Relaxed structures from a DFT study of SiBrCl3 adsorbed on Si-terminated ZrSi2(021) (axes c < a < b)

They can include metastable forms and reference structures, such as a clean host or a free molecule. Learned potentials proposed many of the starting structures, and made any amorphous part.

A slab (BrCl3Si37Zr18), relaxed in rev-vdW-DF2 with the first 30 atoms held:
59
Lattice="9.9472 0 0 -3.7619 9.2084 0 0 0 27.5" pbc="T T F"
Si 2.498 0.55 6
Si 4.559 3.619 6
Si 6.621 6.689 6
Si 7.399 1.712 6.352
Si -0.487 4.781 6.352
Si 1.575 7.851 6.352
Zr 9.669 0.187 7.045
Zr 1.783 3.256 7.045
Zr 3.845 6.326 7.045
Zr 4.782 1.242 7.301
Zr 6.844 4.311 7.301
Zr -1.041 7.381 7.301
Si -0.833 2.787 7.993
Si 1.229 5.856 7.993
Si 3.291 8.926 7.993
Si 2.007 0.879 8.345
Si 4.068 3.949 8.345
Si 6.13 7.018 8.345
Si 5.917 2.707 9.291
Si -1.969 5.777 9.291
Si 0.093 8.846 9.291
Si 8.756 0.8 9.642
Si 0.871 3.869 9.642
Si 2.932 6.939 9.642
Zr 3.141 2.345 10.335
Zr 5.202 5.414 10.335
Zr -2.683 8.484 10.335
Zr 6.14 0.33 10.591
Zr 8.202 3.4 10.591
Zr 0.316 6.469 10.591
Si 0.514 1.882 11.277
Si 2.577 4.952 11.277
Si 4.638 8.02 11.277
Si 5.392 3.063 11.67
Si -2.495 6.128 11.67
Si -0.431 9.198 11.665
Si 7.221 1.831 12.594
Si -0.665 4.902 12.598
Si 1.397 7.97 12.597
Si 2.252 2.932 12.994
Si 4.325 6.012 13.005
Si -3.565 9.081 12.993
Zr 4.56 1.393 13.642
Zr -1.266 7.532 13.646
Zr 6.622 4.46 13.659
Zr -0.395 2.492 13.871
Zr 1.671 5.56 13.864
Zr 3.73 8.631 13.868
Si 1.81 1.004 14.525
Si 3.871 4.067 14.496
Si 5.946 7.17 14.526
Si 7.026 1.955 14.932
Si -0.849 5.034 14.937
Si 1.203 8.101 14.936
Br 6.337 4.75 17.638
Cl 3.886 2.297 17.918
Cl 2.972 5.501 18.119
Si 4.426 4.149 18.582
Cl 4.667 4.089 20.604

A slab (BrCl3Si37Zr18), relaxed in rev-vdW-DF2 with the first 30 atoms held:
59
Lattice="9.9472 0 0 -3.7619 9.2084 0 0 0 27.5" pbc="T T F"
Si 2.498 0.55 6
Si 4.559 3.619 6
Si 6.621 6.689 6
Si 7.399 1.712 6.352
Si -0.487 4.781 6.352
Si 1.575 7.851 6.352
Zr 9.669 0.187 7.045
Zr 1.783 3.256 7.045
Zr 3.845 6.326 7.045
Zr 4.782 1.242 7.301
Zr 6.844 4.311 7.301
Zr -1.041 7.381 7.301
Si -0.833 2.787 7.993
Si 1.229 5.856 7.993
Si 3.291 8.926 7.993
Si 2.007 0.879 8.345
Si 4.068 3.949 8.345
Si 6.13 7.018 8.345
Si 5.917 2.707 9.291
Si -1.969 5.777 9.291
Si 0.093 8.846 9.291
Si 8.756 0.8 9.642
Si 0.871 3.869 9.642
Si 2.932 6.939 9.642
Zr 3.141 2.345 10.335
Zr 5.202 5.414 10.335
Zr -2.683 8.484 10.335
Zr 6.14 0.33 10.591
Zr 8.202 3.4 10.591
Zr 0.316 6.469 10.591
Si 0.516 1.882 11.278
Si 2.576 4.95 11.277
Si 4.637 8.02 11.277
Si 5.39 3.058 11.67
Si -2.493 6.128 11.665
Si -0.431 9.202 11.669
Si 7.22 1.832 12.598
Si -0.664 4.9 12.596
Si 1.397 7.971 12.594
Si 2.264 2.943 13.007
Si 4.32 6.011 12.994
Si -3.572 9.071 12.992
Zr 6.619 4.463 13.645
Zr -1.265 7.532 13.64
Zr 4.56 1.391 13.661
Zr -0.39 2.491 13.865
Zr 1.668 5.562 13.867
Zr 3.728 8.631 13.871
Si 1.808 0.995 14.496
Si 3.885 4.101 14.527
Si 5.935 7.145 14.526
Si 7.037 1.965 14.937
Si -0.86 5.034 14.934
Si 1.201 8.094 14.933
Br 4.31 1.661 17.635
Cl 1.068 2.884 17.954
Cl -2.212 8.791 18.036
Si 2.319 1.395 18.568
Cl 2.513 1.473 20.595

A slab (BrCl3Si37Zr18), relaxed in rev-vdW-DF2 with the first 30 atoms held:
59
Lattice="9.9472 0 0 -3.7619 9.2084 0 0 0 27.5" pbc="T T F"
Si 2.498 0.55 6
Si 4.559 3.619 6
Si 6.621 6.689 6
Si 7.399 1.712 6.352
Si -0.487 4.781 6.352
Si 1.575 7.851 6.352
Zr 9.669 0.187 7.045
Zr 1.783 3.256 7.045
Zr 3.845 6.326 7.045
Zr 4.782 1.242 7.301
Zr 6.844 4.311 7.301
Zr -1.041 7.381 7.301
Si -0.833 2.787 7.993
Si 1.229 5.856 7.993
Si 3.291 8.926 7.993
Si 2.007 0.879 8.345
Si 4.068 3.949 8.345
Si 6.13 7.018 8.345
Si 5.917 2.707 9.291
Si -1.969 5.777 9.291
Si 0.093 8.846 9.291
Si 8.756 0.8 9.642
Si 0.871 3.869 9.642
Si 2.932 6.939 9.642
Zr 3.141 2.345 10.335
Zr 5.202 5.414 10.335
Zr -2.683 8.484 10.335
Zr 6.14 0.33 10.591
Zr 8.202 3.4 10.591
Zr 0.316 6.469 10.591
Si 0.515 1.882 11.278
Si 2.576 4.951 11.277
Si 4.637 8.02 11.277
Si 5.391 3.058 11.669
Si -2.493 6.128 11.665
Si -0.431 9.201 11.668
Si 7.22 1.832 12.599
Si -0.664 4.9 12.596
Si 1.397 7.971 12.595
Si 2.263 2.944 13.005
Si 4.32 6.011 12.994
Si -3.573 9.071 12.993
Zr 6.619 4.463 13.646
Zr -1.265 7.532 13.64
Zr 4.559 1.391 13.656
Zr -0.391 2.491 13.868
Zr 1.668 5.562 13.868
Zr 3.727 8.631 13.872
Si 1.81 0.995 14.493
Si 3.884 4.099 14.527
Si 5.934 7.144 14.526
Si 7.033 1.964 14.939
Si -0.86 5.034 14.935
Si 1.2 8.096 14.934
Br 4.149 1.706 17.686
Cl 0.841 2.756 17.967
Cl -2.271 8.692 17.989
Si 2.158 1.321 18.572
Cl 2.307 1.366 20.603

A slab (BrCl3Si37Zr18), relaxed in rev-vdW-DF2 with the first 30 atoms held:
59
Lattice="9.9472 0 0 -3.7619 9.2084 0 0 0 27.5" pbc="T T F"
Si 2.498 0.55 6
Si 4.559 3.619 6
Si 6.621 6.689 6
Si 7.399 1.712 6.352
Si -0.487 4.781 6.352
Si 1.575 7.851 6.352
Zr 9.669 0.187 7.045
Zr 1.783 3.256 7.045
Zr 3.845 6.326 7.045
Zr 4.782 1.242 7.301
Zr 6.844 4.311 7.301
Zr -1.041 7.381 7.301
Si -0.833 2.787 7.993
Si 1.229 5.856 7.993
Si 3.291 8.926 7.993
Si 2.007 0.879 8.345
Si 4.068 3.949 8.345
Si 6.13 7.018 8.345
Si 5.917 2.707 9.291
Si -1.969 5.777 9.291
Si 0.093 8.846 9.291
Si 8.756 0.8 9.642
Si 0.871 3.869 9.642
Si 2.932 6.939 9.642
Zr 3.141 2.345 10.335
Zr 5.202 5.414 10.335
Zr -2.683 8.484 10.335
Zr 6.14 0.33 10.591
Zr 8.202 3.4 10.591
Zr 0.316 6.469 10.591
Si 0.515 1.882 11.277
Si 2.576 4.951 11.277
Si 4.637 8.021 11.277
Si 5.39 3.058 11.669
Si -2.493 6.128 11.665
Si -0.431 9.201 11.669
Si 7.22 1.832 12.598
Si -0.665 4.9 12.597
Si 1.397 7.971 12.594
Si 2.263 2.944 13.004
Si 4.32 6.011 12.994
Si -3.572 9.071 12.994
Zr 6.619 4.463 13.646
Zr -1.264 7.532 13.641
Zr 4.559 1.391 13.658
Zr -0.391 2.49 13.865
Zr 1.668 5.562 13.869
Zr 3.728 8.631 13.871
Si 1.811 0.999 14.491
Si 3.883 4.099 14.526
Si 5.933 7.142 14.525
Si 7.035 1.964 14.938
Si -0.859 5.032 14.936
Si 1.201 8.095 14.933
Br 4.21 1.682 17.666
Cl -2.051 8.482 17.902
Cl 0.847 2.496 18.054
Si 2.266 1.122 18.563
Cl 2.451 1.075 20.592

A slab (BrCl3Si37Zr18), relaxed in rev-vdW-DF2 with the first 30 atoms held:
59
Lattice="9.9472 0 0 -3.7619 9.2084 0 0 0 27.5" pbc="T T F"
Si 2.498 0.55 6
Si 4.559 3.619 6
Si 6.621 6.689 6
Si 7.399 1.712 6.352
Si -0.487 4.781 6.352
Si 1.575 7.851 6.352
Zr 9.669 0.187 7.045
Zr 1.783 3.256 7.045
Zr 3.845 6.326 7.045
Zr 4.782 1.242 7.301
Zr 6.844 4.311 7.301
Zr -1.041 7.381 7.301
Si -0.833 2.787 7.993
Si 1.229 5.856 7.993
Si 3.291 8.926 7.993
Si 2.007 0.879 8.345
Si 4.068 3.949 8.345
Si 6.13 7.018 8.345
Si 5.917 2.707 9.291
Si -1.969 5.777 9.291
Si 0.093 8.846 9.291
Si 8.756 0.8 9.642
Si 0.871 3.869 9.642
Si 2.932 6.939 9.642
Zr 3.141 2.345 10.335
Zr 5.202 5.414 10.335
Zr -2.683 8.484 10.335
Zr 6.14 0.33 10.591
Zr 8.202 3.4 10.591
Zr 0.316 6.469 10.591
Si 0.513 1.881 11.277
Si 2.575 4.952 11.286
Si 4.639 8.022 11.277
Si 5.394 3.059 11.662
Si -2.489 6.129 11.664
Si -0.43 9.194 11.664
Si 7.22 1.832 12.595
Si -0.658 4.9 12.597
Si 1.401 7.964 12.597
Si 2.249 2.932 12.998
Si 4.322 6.017 12.998
Si -3.563 9.075 13.001
Zr 4.558 1.394 13.635
Zr 6.619 4.462 13.635
Zr -1.261 7.529 13.648
Zr -0.397 2.489 13.869
Zr 1.672 5.559 13.898
Zr 3.731 8.634 13.868
Si 1.808 1.004 14.53
Si 3.895 4.065 14.474
Si 5.94 7.155 14.529
Si 7.021 1.966 14.934
Si -0.873 5.025 14.933
Si 1.204 8.117 14.933
Br 1.874 5.43 17.692
Cl 3.475 2.341 17.903
Cl 5.338 5.104 17.9
Si 3.578 4.282 18.52
Cl 3.486 4.346 20.554
